Relaxed structures: F-43m SiGe(110) on P4mm PbTiO3(100)

3 cells of SiGe(110) on 4 of PbTiO3(100), with [1-10] along [010]; the film is strained by −0.4% and −0.4% in the plane and +0.3% along its normal. The learned potential PET-MAD placed the film on the substrate, for up to three pairs of terminations. DFT then relaxed up to 6 Å on each side of the interface, with the rest of the substrate held and the rest of the film rigid, and the same atoms of each slab alone.

The strained slab of F-43m SiGe(110) alone (Ge36H6Si36), relaxed in r2SCAN+rVV10:
78
Lattice="3.8953 0 0 0 16.5318 0 0 0 38.4" pbc="T T F"
Ge 3.847 5.246 7.669
Ge 3.848 10.758 7.668
Ge 3.848 16.267 7.668
Si 1.899 4.058 8.426
Si 1.9 9.569 8.426
Si 1.9 15.079 8.426
Si 3.849 0.845 9.865
Ge 1.901 2.236 9.927
Si 3.849 6.356 9.865
Ge 1.901 7.748 9.926
Si 3.849 11.866 9.864
Ge 1.902 13.258 9.926
Si 1.902 3.637 11.903
Ge 3.85 5.031 11.873
Si 1.902 9.148 11.903
Ge 3.85 10.542 11.873
Si 1.902 14.659 11.903
Ge 3.85 16.052 11.873
Si 3.85 0.873 13.858
Ge 1.901 2.255 13.858
Si 3.85 6.383 13.858
Ge 1.901 7.766 13.858
Si 3.85 11.894 13.858
Ge 1.901 13.276 13.858
Si 1.902 3.628 15.819
Ge 3.849 5.011 15.819
Si 1.902 9.139 15.819
Ge 3.849 10.521 15.819
Si 1.902 14.649 15.819
Ge 3.849 16.032 15.819
Si 3.85 0.873 17.78
Ge 1.901 2.255 17.78
Si 3.85 6.383 17.78
Ge 1.901 7.766 17.78
Si 3.85 11.894 17.78
Ge 1.901 13.276 17.78
Si 1.902 3.628 19.741
Ge 3.849 5.011 19.741
Si 1.902 9.139 19.741
Ge 3.849 10.521 19.741
Si 1.902 14.649 19.741
Ge 3.849 16.032 19.741
Si 3.85 0.873 21.702
Ge 1.901 2.255 21.702
Si 3.85 6.383 21.702
Ge 1.901 7.766 21.702
Si 3.85 11.894 21.702
Ge 1.901 13.276 21.702
Si 1.902 3.628 23.663
Ge 3.849 5.011 23.663
Si 1.902 9.139 23.663
Ge 3.849 10.521 23.663
Si 1.902 14.649 23.663
Ge 3.849 16.032 23.663
Si 3.852 0.871 25.622
Ge 1.905 2.255 25.62
Si 3.852 6.382 25.622
Ge 1.905 7.765 25.62
Si 3.852 11.892 25.622
Ge 1.905 13.276 25.62
Si 1.907 3.627 27.581
Ge 3.855 5.007 27.576
Si 1.907 9.138 27.581
Ge 3.855 10.518 27.576
Si 1.907 14.648 27.581
Ge 3.855 16.028 27.576
Si 3.856 0.875 29.518
Ge 1.908 2.227 29.505
Si 3.856 6.386 29.518
Ge 1.908 7.738 29.505
Si 3.856 11.897 29.518
Ge 1.908 13.249 29.505
H 3.856 5.503 30.722
H 3.856 11.013 30.722
H 3.856 16.524 30.722
H 1.909 3.129 30.751
H 1.909 8.639 30.751
H 1.909 14.15 30.751

The interface (Ge36H6O60Pb20Si36Ti20), relaxed in r2SCAN+rVV10:
178
Lattice="3.8953 0 0 0 16.5318 0 0 0 57.6" pbc="T T F"
O 0.003 2.51 7.169
O 0.003 6.643 7.169
O 0.003 10.776 7.169
O 0.003 14.909 7.169
O 1.948 0.468 7.279
O 1.948 4.601 7.279
O 1.948 8.734 7.279
O 1.948 12.867 7.279
Ti 1.946 2.236 7.358
Ti 1.946 6.369 7.358
Ti 1.946 10.502 7.358
Ti 1.946 14.635 7.358
Pb 0 0.076 9.022
Pb 0 4.209 9.022
Pb 0 8.342 9.022
Pb 0 12.475 9.022
O 1.948 2.512 9.167
O 1.948 6.645 9.167
O 1.948 10.778 9.167
O 1.948 14.911 9.167
O 1.946 0.462 11.133
O 0.001 2.549 11.13
O 1.946 4.594 11.133
O 0.001 6.682 11.13
O 1.946 8.727 11.133
O 0.001 10.815 11.13
O 1.946 12.86 11.133
O 0.001 14.948 11.13
Ti 1.941 2.227 11.153
Ti 1.941 6.36 11.153
Ti 1.941 10.492 11.153
Ti 1.941 14.626 11.153
Pb 0 0.016 13.066
O 1.948 2.542 13.066
Pb 0 4.149 13.066
O 1.948 6.676 13.066
Pb 0 8.282 13.066
O 1.948 10.808 13.066
Pb 0 12.415 13.066
O 1.948 14.941 13.066
O 1.948 0.443 15.014
Ti 1.948 2.231 15.014
O 0 2.542 15.014
O 1.948 4.576 15.014
Ti 1.948 6.364 15.014
O 0 6.676 15.014
O 1.948 8.709 15.014
Ti 1.948 10.496 15.014
O 0 10.808 15.014
O 1.948 12.842 15.014
Ti 1.948 14.629 15.014
O 0 14.941 15.014
Pb 0 0.016 16.962
O 1.948 2.542 16.962
Pb 0 4.149 16.962
O 1.948 6.676 16.962
Pb 0 8.282 16.962
O 1.948 10.808 16.962
Pb 0 12.415 16.962
O 1.948 14.941 16.962
O 1.948 0.443 18.909
Ti 1.948 2.231 18.909
O 0 2.542 18.909
O 1.948 4.576 18.909
Ti 1.948 6.364 18.909
O 0 6.676 18.909
O 1.948 8.709 18.909
Ti 1.948 10.496 18.909
O 0 10.808 18.909
O 1.948 12.842 18.909
Ti 1.948 14.629 18.909
O 0 14.941 18.909
Pb 0.02 0.005 20.812
O 1.91 6.531 20.809
O 1.945 2.444 20.868
Pb 0.043 4.592 20.851
Pb 3.884 8.334 20.863
O 1.948 10.782 20.851
O 1.975 15.032 20.909
Pb 3.889 12.319 20.962
Ti 1.96 2.48 22.63
O 3.853 6.46 22.683
O 1.927 8.509 22.724
O 3.889 10.688 22.738
O 1.897 4.423 22.818
O 1.975 12.959 22.822
Ti 1.914 6.579 22.926
Ti 1.922 10.346 22.887
Ti 1.984 14.678 22.861
O 0.053 15.154 22.91
O 3.892 2.499 23.079
O 1.966 0.665 23.153
Pb 0.045 0.404 24.533
Pb 0.044 4.394 24.597
O 1.933 10.753 24.635
O 1.84 6.417 24.707
O 2.088 15.042 24.881
Pb 3.858 12.037 25.131
O 1.739 3.009 25.757
Pb 3.476 7.483 26.045
Si 2.175 14.443 26.401
Si 1.728 3.595 27.29
Ge 3.577 10.484 27.494
Ge 3.654 4.989 27.581
Si 1.629 9.118 27.727
Ge 0.338 15.049 27.765
Ge 1.689 1.96 29.147
Si 3.647 0.504 29.274
Ge 1.234 13.244 29.412
Ge 1.599 7.572 29.545
Si 3.231 11.82 29.461
Si 3.553 6.19 29.587
Si 1.596 3.305 31.292
Ge 3.538 4.721 31.436
Si 1.464 9 31.445
Ge 3.387 10.386 31.389
Si 1.506 14.483 31.437
Ge 3.472 15.867 31.381
Si 3.469 0.669 33.367
Ge 1.52 2.052 33.366
Si 3.469 6.18 33.367
Ge 1.52 7.563 33.366
Si 3.469 11.691 33.367
Ge 1.52 13.073 33.366
Si 1.521 3.425 35.328
Ge 3.468 4.807 35.327
Si 1.521 8.935 35.328
Ge 3.468 10.318 35.327
Si 1.521 14.446 35.328
Ge 3.468 15.829 35.327
Si 3.469 0.669 37.288
Ge 1.52 2.052 37.288
Si 3.469 6.18 37.288
Ge 1.52 7.563 37.288
Si 3.469 11.691 37.288
Ge 1.52 13.073 37.288
Si 1.521 3.425 39.25
Ge 3.468 4.807 39.249
Si 1.521 8.935 39.25
Ge 3.468 10.318 39.249
Si 1.521 14.446 39.25
Ge 3.468 15.829 39.249
Si 3.469 0.669 41.211
Ge 1.52 2.052 41.21
Si 3.469 6.18 41.211
Ge 1.52 7.563 41.21
Si 3.469 11.691 41.211
Ge 1.52 13.073 41.21
Si 1.521 3.425 43.171
Ge 3.468 4.807 43.171
Si 1.521 8.935 43.171
Ge 3.468 10.318 43.171
Si 1.521 14.446 43.171
Ge 3.468 15.829 43.171
Si 3.47 0.668 45.13
Ge 1.524 2.052 45.129
Si 3.47 6.179 45.13
Ge 1.524 7.562 45.129
Si 3.47 11.689 45.13
Ge 1.524 13.073 45.129
Si 1.526 3.424 47.089
Ge 3.474 4.804 47.084
Si 1.526 8.935 47.089
Ge 3.474 10.315 47.084
Si 1.526 14.445 47.089
Ge 3.474 15.825 47.084
Si 3.474 0.672 49.027
Ge 1.527 2.024 49.014
Si 3.474 6.183 49.027
Ge 1.527 7.535 49.014
Si 3.474 11.693 49.027
Ge 1.527 13.045 49.014
H 3.475 5.299 50.231
H 3.475 10.81 50.231
H 3.475 16.321 50.231
H 1.528 2.925 50.259
H 1.528 8.436 50.259
H 1.528 13.947 50.259
